Relaxed structures from a DFT study of N on O's site next to N on O's site in In2O3 (Ia-3)

They can include metastable forms and reference structures, such as a clean host or a free molecule. Learned potentials proposed many of the starting structures, and made any amorphous part.

A periodic cell (In64N2O94, charge +3, net moment 1 μB), relaxed in HSE06:
160
Lattice="-10.1395 0 10.1395 -10.1395 0 -10.1395 0 -10.1395 -10.1395" pbc="T T T"
O -8.931 -9.036 -16.777
O -11.7 -8.938 -16.319
In -10.14 -7.603 -15.554
In -7.597 -9.804 -15.231
O -13.659 -8.949 -14.1
O -9.032 -8.556 -13.984
O -11.248 -6.649 -13.977
O -6.247 -9.043 -13.668
In -12.764 -7.594 -12.716
In -7.523 -7.614 -12.713
In -10.514 -5.002 -12.711
O -8.893 -6.09 -11.65
O -11.387 -9.098 -11.645
O -3.964 -8.579 -11.351
O -8.55 -8.924 -11.306
O -14.115 -8.596 -11.345
O -6.164 -6.616 -11.345
O -11.747 -6.267 -11.305
O -11.273 -3.518 -11.327
In -10.152 -7.58 -11.007
In -12.781 -9.886 -10.194
In -7.488 -5.329 -10.191
In -2.534 -9.796 -10.14
In -12.697 -4.715 -10.138
In -15.206 -7.585 -9.815
In -5.074 -7.628 -9.809
In -10.156 -2.54 -9.803
O -16.713 -8.958 -9.025
O -6.664 -8.94 -9.012
O -13.606 -6.284 -9.007
O -3.563 -6.254 -9.027
O -8.64 -4.068 -8.983
O -14.101 -3.506 -8.95
O -11.7 -1.191 -9.025
O -1.123 -8.573 -8.932
N -10.453 -8.196 -8.715
N -9.579 -7.415 -8.749
O -13.892 -9.012 -8.59
O -3.889 -9.024 -8.585
O -16.385 -6.188 -8.589
O -6.386 -6.21 -8.586
O -11.36 -3.935 -8.566
O -8.941 -1.184 -8.571
In -17.732 -7.601 -7.605
In -2.546 -7.608 -7.605
In -4.74 -5.069 -7.613
In -14.883 -5.037 -7.614
In -12.694 -2.507 -7.607
In -7.586 -2.546 -7.607
In -10.476 -0.007 -7.603
In -7.496 -7.668 -7.478
In -12.81 -7.566 -7.474
In -9.903 -4.913 -7.444
O -6.279 -3.976 -6.655
O -11.366 -6.195 -6.626
O -1.206 -6.173 -6.634
O -16.408 -3.962 -6.631
O -14.007 -1.112 -6.631
O -8.896 -9.065 -6.534
O -11.684 -8.952 -6.293
O -16.3 -8.579 -6.28
O -3.975 -6.628 -6.28
O -8.616 -6.252 -6.304
O -11.248 -1.57 -6.26
O -6.123 -8.624 -6.234
O -14.153 -6.585 -6.229
O -18.716 -6.27 -6.18
O -13.64 -3.869 -6.187
O -3.521 -3.864 -6.198
O -9.005 -3.459 -6.226
O -6.622 -1.206 -6.194
In -10.136 -7.617 -5.381
In -15.207 -2.538 -5.412
In -5.07 -2.536 -5.417
In -2.544 -5.402 -5.093
In -17.749 -4.729 -5.078
In -7.6 -4.725 -5.067
In -12.669 -0.339 -5.078
In -7.57 -9.838 -5.008
In -12.696 -5.384 -5.03
In -15.21 -7.617 -4.716
In -5.073 -7.592 -4.723
In -10.143 -2.512 -4.7
O -13.615 -8.933 -3.982
O -16.763 -6.26 -3.958
O -6.67 -6.277 -3.986
O -11.69 -3.87 -3.95
O -1.587 -3.867 -3.967
O -8.556 -1.196 -3.962
O -11.253 -6.626 -3.882
O -16.33 -3.504 -3.881
O -6.184 -3.509 -3.887
O -14.087 -1.569 -3.883
O -3.96 -1.56 -3.886
O -9.034 -8.575 -3.845
O -6.27 -9.011 -3.492
O -14.005 -6.195 -3.499
O -3.897 -6.165 -3.531
O -19.081 -3.963 -3.498
O -8.943 -3.953 -3.505
O -11.339 -1.101 -3.493
In -15.521 -5.049 -2.573
In -12.675 -2.555 -2.552
In -9.768 -0.052 -2.565
In -14.895 -0.024 -2.572
In -12.663 -7.603 -2.524
In -7.618 -7.605 -2.518
In -10.471 -5.067 -2.517
In -5.431 -5.06 -2.542
In -17.742 -2.519 -2.549
In -7.59 -2.54 -2.538
In -2.553 -2.526 -2.537
In -4.713 -0.007 -2.539
O -11.337 -9.018 -1.553
O -8.945 -6.187 -1.552
O -14.007 -3.962 -1.572
O -3.878 -3.964 -1.571
O -16.41 -1.109 -1.57
O -6.266 -1.104 -1.571
O -6.177 -6.628 -1.213
O -11.253 -3.483 -1.189
O -19.163 -1.59 -1.183
O -9.01 -1.546 -1.187
O -8.576 -8.954 -1.087
O -11.703 -6.256 -1.104
O -6.639 -3.87 -1.118
O -16.747 -3.832 -1.139
O -13.67 -1.239 -1.143
O -3.503 -1.198 -1.115
In -15.208 -2.535 -0.353
In -5.072 -2.534 -0.354
In -10.14 -7.604 -0.324
In -7.608 -5.41 -0.001
In -12.678 -4.724 -0.001
In -17.74 -0.349 0.002
In -7.587 -0.35 -0.002
In -10.126 -2.529 0.337
O -8.579 -3.878 1.115
O -9.015 -6.636 1.208
O -14.095 -3.492 1.188
O -16.326 -1.582 1.189
O -6.177 -1.568 1.19
O -11.648 -1.026 1.151
O -11.339 -3.896 1.565
O -8.916 -1.136 1.573
In -9.801 -5.062 2.537
In -7.583 -2.559 2.534
In -12.693 -2.523 2.527
In -15.543 -0.005 2.53
In -5.396 -0.035 2.527
In -10.371 -0.146 2.695
O -14.005 -1.096 3.485
O -9.029 -3.497 3.879
O -11.279 -1.605 3.911
O -6.628 -1.209 3.959
In -12.683 -0.346 5.074
In -10.135 -2.548 5.434
O -8.588 -1.202 6.203
O -11.338 -1.114 6.636
In -9.808 -0.002 7.63

A periodic cell (In64N2O94, charge +2, net moment 2 μB), relaxed in HSE06:
160
Lattice="-10.1395 0 10.1395 -10.1395 0 -10.1395 0 -10.1395 -10.1395" pbc="T T T"
O -8.932 -9.036 -16.791
O -11.703 -8.94 -16.327
In -10.14 -7.604 -15.569
In -7.598 -9.806 -15.233
O -13.656 -8.946 -14.105
O -9.03 -8.564 -14.01
O -11.251 -6.644 -14.011
O -6.252 -9.038 -13.669
In -12.73 -7.597 -12.716
In -7.55 -7.611 -12.717
In -10.504 -5.034 -12.706
O -11.374 -9.079 -11.652
O -8.905 -6.13 -11.652
O -14.113 -8.589 -11.353
O -6.167 -6.62 -11.354
O -8.551 -8.939 -11.317
O -3.967 -8.579 -11.337
O -11.729 -6.27 -11.317
O -11.263 -3.519 -11.332
In -10.14 -7.604 -10.824
In -12.769 -9.864 -10.205
In -7.511 -5.344 -10.205
In -2.539 -9.8 -10.135
In -12.683 -4.723 -10.145
In -15.19 -7.585 -9.804
In -5.091 -7.624 -9.804
In -10.151 -2.554 -9.796
O -16.707 -8.959 -9.026
O -6.673 -8.938 -9.017
O -13.608 -6.271 -9.016
O -3.574 -6.25 -9.026
O -8.622 -4.047 -8.998
O -11.701 -1.197 -9.025
O -1.127 -8.573 -8.933
O -14.098 -3.508 -8.947
N -10.615 -8.035 -8.672
N -9.666 -7.176 -8.674
O -13.879 -9.004 -8.591
O -3.895 -9.02 -8.581
O -16.385 -6.189 -8.581
O -6.401 -6.205 -8.591
O -11.35 -3.951 -8.565
O -8.942 -1.179 -8.571
In -17.729 -7.603 -7.608
In -2.551 -7.606 -7.608
In -14.871 -5.052 -7.605
In -4.75 -5.069 -7.613
In -7.597 -2.556 -7.603
In -12.686 -2.524 -7.604
In -10.48 -0.01 -7.607
In -7.581 -7.66 -7.523
In -12.699 -7.548 -7.522
In -9.873 -5.015 -7.498
O -1.208 -6.173 -6.651
O -16.409 -3.959 -6.639
O -6.275 -3.974 -6.648
O -14.011 -1.111 -6.638
O -8.914 -9.059 -6.535
O -11.366 -6.15 -6.535
O -16.304 -8.583 -6.281
O -6.159 -8.596 -6.252
O -14.121 -6.612 -6.252
O -3.976 -6.626 -6.281
O -11.252 -1.57 -6.262
O -11.693 -8.947 -6.219
O -18.716 -6.269 -6.187
O -8.588 -6.262 -6.219
O -13.648 -3.868 -6.178
O -3.518 -3.863 -6.198
O -9.019 -3.492 -6.249
O -6.623 -1.206 -6.198
In -10.14 -7.604 -5.356
In -15.21 -2.535 -5.419
In -5.07 -2.535 -5.416
In -2.542 -5.403 -5.093
In -17.747 -4.729 -5.081
In -7.605 -4.729 -5.059
In -12.672 -0.34 -5.081
In -7.582 -9.823 -5.019
In -12.698 -5.385 -5.019
In -15.2 -7.618 -4.73
In -5.081 -7.59 -4.73
In -10.142 -2.528 -4.716
O -13.626 -8.939 -3.958
O -16.764 -6.263 -3.966
O -6.654 -6.27 -3.958
O -1.578 -3.87 -3.967
O -8.563 -1.199 -3.967
O -11.695 -3.867 -3.939
O -16.329 -3.502 -3.884
O -6.185 -3.506 -3.884
O -14.091 -1.567 -3.884
O -3.956 -1.563 -3.884
O -9.029 -8.577 -3.832
O -11.252 -6.631 -3.833
O -6.269 -9.013 -3.498
O -14.011 -6.196 -3.498
O -3.889 -6.17 -3.529
O -19.081 -3.968 -3.499
O -8.946 -3.952 -3.498
O -11.339 -1.101 -3.499
In -15.528 -5.052 -2.573
In -17.745 -2.521 -2.55
In -12.674 -2.548 -2.55
In -14.892 -0.017 -2.572
In -9.777 -0.035 -2.566
In -12.669 -7.604 -2.511
In -7.611 -7.605 -2.51
In -10.475 -5.065 -2.506
In -5.422 -5.064 -2.538
In -7.595 -2.538 -2.537
In -2.546 -2.532 -2.537
In -4.719 -0.005 -2.538
O -14.01 -3.961 -1.571
O -3.875 -3.961 -1.569
O -16.409 -1.109 -1.571
O -6.266 -1.108 -1.569
O -11.337 -9.023 -1.547
O -8.943 -6.186 -1.546
O -6.174 -6.63 -1.198
O -11.258 -3.48 -1.181
O -19.162 -1.589 -1.18
O -9.017 -1.55 -1.192
O -8.573 -8.954 -1.081
O -11.707 -6.255 -1.081
O -6.636 -3.87 -1.115
O -16.751 -3.838 -1.143
O -13.669 -1.231 -1.143
O -3.505 -1.199 -1.115
In -15.21 -2.534 -0.353
In -10.14 -7.604 -0.322
In -5.07 -2.535 -0.346
In -7.602 -5.408 0.004
In -12.682 -4.717 0.007
In -17.737 -0.352 0.007
In -7.598 -0.347 -0.005
In -10.129 -2.515 0.344
O -8.579 -3.872 1.115
O -11.659 -1.023 1.141
O -9.014 -6.635 1.207
O -14.093 -3.485 1.192
O -16.327 -1.584 1.192
O -6.183 -1.561 1.192
O -11.338 -3.89 1.568
O -8.93 -1.118 1.575
In -9.8 -5.059 2.532
In -12.683 -2.513 2.536
In -7.594 -2.545 2.535
In -15.53 0 2.527
In -5.41 -0.017 2.535
In -10.407 -0.054 2.642
O -14.005 -1.096 3.492
O -9.028 -3.5 3.878
O -11.261 -1.578 3.891
O -6.632 -1.201 3.961
In -12.676 -0.341 5.081
In -10.139 -2.541 5.423
O -8.586 -1.202 6.2
O -11.335 -1.118 6.641
In -9.805 -0.005 7.633

A periodic cell (In64N2O94, charge +1, net moment 1 μB), relaxed in HSE06:
160
Lattice="-10.1395 0 10.1395 -10.1395 0 -10.1395 0 -10.1395 -10.1395" pbc="T T T"
O -8.935 -9.035 -16.785
O -11.702 -8.939 -16.323
In -10.14 -7.604 -15.564
In -7.599 -9.808 -15.226
O -13.651 -8.942 -14.103
O -9.031 -8.566 -14.009
O -11.25 -6.642 -14.01
O -6.257 -9.034 -13.664
In -12.715 -7.596 -12.702
In -7.565 -7.612 -12.702
In -10.496 -5.046 -12.692
O -11.364 -9.06 -11.623
O -8.915 -6.149 -11.623
O -14.115 -8.587 -11.355
O -6.165 -6.622 -11.356
O -8.56 -8.941 -11.304
O -3.966 -8.577 -11.329
O -11.72 -6.268 -11.304
O -11.261 -3.512 -11.337
In -10.14 -7.604 -10.689
In -12.768 -9.86 -10.196
In -7.512 -5.349 -10.197
In -2.54 -9.801 -10.13
In -12.682 -4.716 -10.148
In -15.189 -7.587 -9.795
In -5.091 -7.622 -9.796
In -10.148 -2.558 -9.79
O -16.714 -8.959 -9.021
O -6.645 -8.96 -9.036
O -13.636 -6.249 -9.035
O -3.567 -6.25 -9.021
O -8.604 -4.013 -9.018
O -11.701 -1.195 -9.022
O -1.123 -8.572 -8.928
O -14.1 -3.5 -8.944
O -13.892 -9.004 -8.593
O -3.884 -9.019 -8.573
N -10.659 -8.072 -8.585
N -9.62 -7.138 -8.586
O -16.396 -6.19 -8.574
O -6.389 -6.204 -8.594
O -11.353 -3.949 -8.571
O -8.944 -1.169 -8.566
In -15.526 -10.137 -7.612
In -10.412 -10.112 -7.561
In -7.659 -7.688 -7.579
In -17.732 -7.605 -7.605
In -2.548 -7.604 -7.605
In -12.622 -7.521 -7.579
In -14.868 -5.061 -7.602
In -9.868 -5.098 -7.561
In -4.754 -5.072 -7.612
In -7.609 -2.565 -7.6
In -12.682 -2.53 -7.602
In -10.481 -0.009 -7.604
O -1.206 -6.174 -6.646
O -16.412 -3.962 -6.639
O -6.273 -3.972 -6.645
O -14.008 -1.107 -6.639
O -8.916 -9.091 -6.482
O -11.364 -6.118 -6.483
O -16.31 -8.585 -6.277
O -6.175 -8.583 -6.273
O -14.105 -6.625 -6.272
O -3.97 -6.624 -6.277
O -9.033 -3.519 -6.27
O -11.253 -1.567 -6.258
O -11.702 -8.924 -6.172
O -18.717 -6.27 -6.183
O -8.578 -6.284 -6.172
O -13.653 -3.865 -6.174
O -3.513 -3.863 -6.198
O -6.627 -1.206 -6.198
In -15.21 -2.535 -5.421
In -5.07 -2.535 -5.417
In -10.14 -7.604 -5.341
In -2.542 -5.401 -5.087
In -17.747 -4.729 -5.077
In -7.616 -4.741 -5.068
In -12.672 -0.34 -5.077
In -7.58 -9.82 -5.017
In -12.7 -5.388 -5.017
In -15.192 -7.617 -4.741
In -5.088 -7.592 -4.741
In -10.139 -2.541 -4.729
O -16.769 -6.267 -3.964
O -1.57 -3.87 -3.967
O -8.571 -1.2 -3.967
O -13.636 -8.941 -3.944
O -6.645 -6.268 -3.944
O -11.7 -3.863 -3.934
O -16.328 -3.503 -3.883
O -6.189 -3.508 -3.888
O -14.092 -1.566 -3.883
O -3.952 -1.562 -3.888
O -9.029 -8.574 -3.803
O -11.252 -6.634 -3.803
O -6.265 -9.013 -3.5
O -14.015 -6.196 -3.5
O -3.884 -6.174 -3.524
O -19.082 -3.972 -3.495
O -8.949 -3.954 -3.499
O -11.338 -1.097 -3.495
In -15.531 -5.056 -2.57
In -14.889 -0.013 -2.57
In -9.784 -0.023 -2.553
In -12.672 -7.606 -2.505
In -7.609 -7.603 -2.505
In -10.478 -5.065 -2.503
In -5.421 -5.066 -2.539
In -17.747 -2.525 -2.546
In -12.672 -2.545 -2.546
In -7.599 -2.54 -2.542
In -2.542 -2.529 -2.542
In -4.72 -0.004 -2.539
O -14.009 -3.962 -1.57
O -3.876 -3.955 -1.574
O -16.41 -1.108 -1.57
O -6.264 -1.114 -1.574
O -11.337 -9.027 -1.539
O -8.943 -6.181 -1.538
O -6.175 -6.632 -1.189
O -11.258 -3.483 -1.177
O -19.162 -1.587 -1.176
O -9.019 -1.557 -1.197
O -8.571 -8.952 -1.068
O -11.709 -6.257 -1.068
O -6.637 -3.872 -1.116
O -16.748 -3.842 -1.145
O -13.671 -1.228 -1.145
O -3.504 -1.197 -1.116
In -10.14 -7.604 -0.32
In -15.21 -2.535 -0.349
In -5.07 -2.535 -0.345
In -7.601 -5.408 0.01
In -12.682 -4.715 0.013
In -17.738 -0.355 0.013
In -7.598 -0.353 -0.009
In -10.132 -2.512 0.35
O -8.579 -3.874 1.118
O -11.676 -1.057 1.121
O -9.018 -6.637 1.212
O -14.091 -3.484 1.195
O -16.328 -1.585 1.195
O -6.181 -1.569 1.195
O -11.336 -3.9 1.573
O -8.928 -1.121 1.569
In -9.799 -5.061 2.535
In -12.671 -2.505 2.54
In -7.598 -2.539 2.538
In -5.412 -0.008 2.538
O -14.007 -1.098 3.495
O -9.027 -3.503 3.882
O -11.247 -1.551 3.869
O -6.627 -1.205 3.966
In -12.665 -0.328 5.072
In -10.141 -2.528 5.41
O -8.581 -1.206 6.206
O -11.332 -1.115 6.641
In -9.803 -0.004 7.637

A periodic cell (In64N2O94, charge +3, net moment 1 μB), relaxed in DD-r2SCAN (23.2% exact exchange):
160
Lattice="-10.079 0 10.079 -10.079 0 -10.079 0 -10.079 -10.079" pbc="T T T"
O -8.877 -8.985 -16.675
O -11.631 -8.884 -16.218
In -10.08 -7.558 -15.459
In -7.552 -9.747 -15.138
O -13.577 -8.896 -14.017
O -8.983 -8.505 -13.894
O -11.179 -6.612 -13.888
O -6.213 -8.992 -13.584
In -12.688 -7.551 -12.637
In -7.48 -7.568 -12.633
In -10.45 -4.975 -12.632
O -11.321 -9.048 -11.574
O -8.841 -6.054 -11.577
O -14.034 -8.547 -11.276
O -3.945 -8.528 -11.285
O -6.126 -6.577 -11.277
O -11.203 -3.497 -11.261
O -8.5 -8.869 -11.23
O -11.68 -6.233 -11.232
In -10.094 -7.537 -10.934
In -12.705 -9.828 -10.13
In -2.519 -9.74 -10.079
In -7.447 -5.298 -10.127
In -12.623 -4.689 -10.077
In -15.116 -7.541 -9.755
In -5.045 -7.584 -9.75
In -10.096 -2.528 -9.744
O -16.616 -8.903 -8.973
O -6.627 -8.882 -8.957
O -13.524 -6.251 -8.954
O -3.541 -6.22 -8.975
O -11.632 -1.188 -8.974
O -1.114 -8.522 -8.876
O -8.59 -4.039 -8.928
O -14.022 -3.486 -8.895
N -10.402 -8.131 -8.659
N -9.534 -7.346 -8.682
O -13.811 -8.963 -8.536
O -3.865 -8.974 -8.533
O -6.349 -6.169 -8.531
O -16.29 -6.149 -8.536
O -11.297 -3.917 -8.515
O -8.887 -1.173 -8.519
In -17.627 -7.556 -7.559
In -2.531 -7.564 -7.558
In -14.794 -5.009 -7.568
In -4.713 -5.04 -7.566
In -12.62 -2.493 -7.562
In -7.542 -2.532 -7.561
In -10.414 -0.007 -7.557
In -7.45 -7.62 -7.43
In -12.733 -7.524 -7.429
In -9.847 -4.887 -7.399
O -11.303 -6.158 -6.583
O -1.202 -6.135 -6.593
O -6.244 -3.956 -6.614
O -16.312 -3.942 -6.591
O -13.923 -1.104 -6.591
O -8.84 -9.01 -6.498
O -11.613 -8.901 -6.254
O -8.566 -6.215 -6.261
O -6.084 -8.575 -6.196
O -16.2 -8.528 -6.243
O -3.956 -6.591 -6.243
O -14.072 -6.547 -6.193
O -3.5 -3.841 -6.157
O -8.954 -3.437 -6.19
O -11.18 -1.563 -6.225
O -6.584 -1.2 -6.154
O -18.605 -6.235 -6.139
O -13.558 -3.844 -6.148
In -15.117 -2.524 -5.379
In -5.041 -2.522 -5.383
In -10.076 -7.572 -5.346
In -2.53 -5.371 -5.061
In -7.525 -9.78 -4.977
In -12.622 -5.352 -4.999
In -17.643 -4.702 -5.047
In -7.557 -4.697 -5.036
In -12.595 -0.338 -5.047
In -15.121 -7.571 -4.687
In -5.043 -7.548 -4.692
In -10.084 -2.498 -4.672
O -13.533 -8.878 -3.962
O -6.632 -6.243 -3.964
O -11.184 -6.588 -3.855
O -16.665 -6.225 -3.935
O -11.621 -3.847 -3.929
O -1.578 -3.845 -3.944
O -16.23 -3.482 -3.855
O -6.145 -3.488 -3.861
O -14.007 -1.562 -3.857
O -3.94 -1.552 -3.86
O -8.506 -1.19 -3.94
O -8.982 -8.525 -3.821
O -6.234 -8.96 -3.467
O -13.922 -6.157 -3.475
O -3.872 -6.126 -3.507
O -18.964 -3.944 -3.476
O -8.888 -3.933 -3.482
O -11.276 -1.093 -3.471
In -15.43 -5.019 -2.555
In -14.806 -0.025 -2.555
In -12.589 -7.559 -2.508
In -7.573 -7.561 -2.501
In -10.41 -5.037 -2.501
In -5.399 -5.03 -2.527
In -17.637 -2.505 -2.533
In -12.601 -2.541 -2.537
In -7.547 -2.525 -2.522
In -2.538 -2.512 -2.522
In -9.714 -0.052 -2.547
In -4.685 -0.008 -2.524
O -13.922 -3.943 -1.56
O -3.854 -3.944 -1.562
O -16.315 -1.1 -1.559
O -6.231 -1.095 -1.562
O -11.273 -8.969 -1.544
O -8.89 -6.148 -1.543
O -6.137 -6.59 -1.206
O -11.185 -3.462 -1.183
O -19.052 -1.582 -1.177
O -8.961 -1.538 -1.182
O -8.525 -8.899 -1.078
O -11.635 -6.222 -1.093
O -16.65 -3.808 -1.128
O -6.601 -3.845 -1.108
O -13.587 -1.235 -1.132
O -3.483 -1.194 -1.105
In -5.042 -2.52 -0.351
In -10.08 -7.559 -0.321
In -15.118 -2.521 -0.348
In -7.563 -5.377 0
In -12.602 -4.698 0.002
In -17.635 -0.346 0.004
In -7.542 -0.347 -0.002
In -10.066 -2.513 0.336
O -8.528 -3.853 1.106
O -11.576 -1.023 1.145
O -8.965 -6.597 1.203
O -14.015 -3.472 1.184
O -16.226 -1.573 1.186
O -6.138 -1.559 1.184
O -11.274 -3.876 1.557
O -8.859 -1.125 1.563
In -9.745 -5.033 2.522
In -12.617 -2.509 2.513
In -7.538 -2.545 2.518
In -15.45 -0.006 2.516
In -5.365 -0.035 2.513
In -10.306 -0.147 2.68
O -13.92 -1.088 3.465
O -8.978 -3.476 3.854
O -11.21 -1.6 3.888
O -6.592 -1.205 3.939
In -12.607 -0.345 5.044
In -10.075 -2.535 5.403
O -8.538 -1.198 6.163
O -11.273 -1.105 6.598
In -9.751 -0.004 7.586

A periodic cell (In64N2O94, charge +2, net moment 2 μB), relaxed in DD-r2SCAN (23.2% exact exchange):
160
Lattice="-10.079 0 10.079 -10.079 0 -10.079 0 -10.079 -10.079" pbc="T T T"
O -8.877 -8.985 -16.689
O -11.634 -8.885 -16.225
In -10.08 -7.559 -15.474
In -7.553 -9.748 -15.14
O -13.574 -8.892 -14.022
O -8.979 -8.512 -13.922
O -11.181 -6.606 -13.922
O -6.217 -8.987 -13.585
In -12.654 -7.553 -12.638
In -7.505 -7.565 -12.638
In -10.44 -5.004 -12.629
O -11.308 -9.028 -11.583
O -8.851 -6.091 -11.583
O -14.03 -8.538 -11.284
O -3.947 -8.528 -11.27
O -6.129 -6.581 -11.284
O -11.192 -3.498 -11.265
O -8.498 -8.884 -11.244
O -11.661 -6.234 -11.245
In -10.08 -7.559 -10.76
In -12.69 -9.805 -10.14
In -2.524 -9.743 -10.073
In -7.469 -5.314 -10.14
In -12.607 -4.696 -10.083
In -5.06 -7.579 -9.744
In -15.099 -7.539 -9.744
In -10.09 -2.54 -9.736
O -16.608 -8.903 -8.974
O -6.634 -8.881 -8.962
O -13.525 -6.237 -8.962
O -3.551 -6.215 -8.973
O -11.632 -1.193 -8.973
O -1.117 -8.523 -8.876
O -8.571 -4.019 -8.943
O -14.017 -3.487 -8.891
N -10.553 -7.99 -8.62
N -9.606 -7.129 -8.62
O -13.796 -8.954 -8.534
O -3.87 -8.97 -8.528
O -6.363 -6.165 -8.535
O -16.289 -6.149 -8.528
O -11.286 -3.932 -8.513
O -8.887 -1.168 -8.518
In -17.623 -7.558 -7.561
In -2.536 -7.561 -7.561
In -14.782 -5.023 -7.558
In -4.723 -5.04 -7.566
In -12.611 -2.509 -7.558
In -7.552 -2.541 -7.556
In -10.417 -0.01 -7.56
In -7.535 -7.613 -7.475
In -12.624 -7.505 -7.475
In -9.816 -4.985 -7.45
O -1.203 -6.134 -6.61
O -6.24 -3.953 -6.606
O -16.312 -3.938 -6.598
O -13.926 -1.102 -6.597
O -8.858 -9.005 -6.495
O -11.301 -6.113 -6.495
O -11.622 -8.893 -6.179
O -16.204 -8.53 -6.244
O -6.119 -8.546 -6.213
O -14.04 -6.572 -6.213
O -3.955 -6.588 -6.244
O -8.537 -6.225 -6.178
O -3.496 -3.84 -6.157
O -8.967 -3.468 -6.211
O -11.182 -1.561 -6.225
O -6.584 -1.2 -6.157
O -18.604 -6.234 -6.145
O -13.565 -3.843 -6.137
In -15.119 -2.52 -5.384
In -5.04 -2.52 -5.382
In -10.08 -7.559 -5.322
In -2.527 -5.371 -5.061
In -7.536 -9.765 -4.986
In -12.623 -5.354 -4.986
In -17.641 -4.701 -5.049
In -7.56 -4.7 -5.027
In -12.597 -0.338 -5.049
In -15.11 -7.573 -4.7
In -5.05 -7.546 -4.7
In -10.081 -2.513 -4.687
O -13.544 -8.883 -3.936
O -16.664 -6.227 -3.943
O -6.616 -6.235 -3.936
O -11.625 -3.843 -3.917
O -1.569 -3.846 -3.944
O -16.229 -3.481 -3.857
O -6.146 -3.485 -3.857
O -14.01 -1.559 -3.857
O -3.935 -1.555 -3.857
O -8.512 -1.194 -3.944
O -8.977 -8.526 -3.806
O -11.182 -6.592 -3.806
O -6.233 -8.961 -3.472
O -13.927 -6.158 -3.472
O -3.863 -6.131 -3.506
O -18.964 -3.947 -3.477
O -8.891 -3.931 -3.475
O -11.274 -1.093 -3.477
In -15.436 -5.022 -2.554
In -14.802 -0.017 -2.554
In -12.594 -7.559 -2.493
In -7.565 -7.559 -2.493
In -10.412 -5.034 -2.489
In -5.389 -5.033 -2.522
In -17.639 -2.506 -2.533
In -12.599 -2.533 -2.533
In -7.55 -2.522 -2.52
In -2.53 -2.517 -2.52
In -9.72 -0.035 -2.55
In -4.691 -0.006 -2.522
O -13.925 -3.94 -1.559
O -3.85 -3.941 -1.559
O -16.313 -1.099 -1.559
O -6.23 -1.099 -1.559
O -11.272 -8.973 -1.536
O -8.887 -6.146 -1.536
O -6.133 -6.591 -1.191
O -11.189 -3.459 -1.174
O -19.049 -1.58 -1.173
O -8.967 -1.542 -1.185
O -8.522 -8.898 -1.07
O -11.637 -6.22 -1.07
O -16.653 -3.813 -1.13
O -6.597 -3.845 -1.104
O -13.585 -1.226 -1.13
O -3.483 -1.194 -1.104
In -10.08 -7.559 -0.319
In -15.119 -2.52 -0.347
In -5.04 -2.52 -0.342
In -7.556 -5.375 0.006
In -12.606 -4.691 0.01
In -17.632 -0.349 0.01
In -7.552 -0.344 -0.004
In -10.07 -2.5 0.343
O -8.528 -3.846 1.106
O -11.588 -1.021 1.136
O -8.963 -6.596 1.203
O -14.012 -3.465 1.189
O -16.226 -1.574 1.189
O -6.143 -1.552 1.188
O -11.272 -3.871 1.561
O -8.874 -1.107 1.567
In -9.742 -5.029 2.519
In -12.607 -2.499 2.523
In -7.548 -2.53 2.521
In -15.436 0 2.513
In -5.378 -0.017 2.522
In -10.343 -0.054 2.629
O -13.919 -1.087 3.473
O -8.977 -3.478 3.854
O -11.192 -1.571 3.868
O -6.594 -1.197 3.942
In -12.599 -0.339 5.052
In -10.078 -2.527 5.392
O -8.535 -1.196 6.162
O -11.269 -1.108 6.604
In -9.747 -0.005 7.59
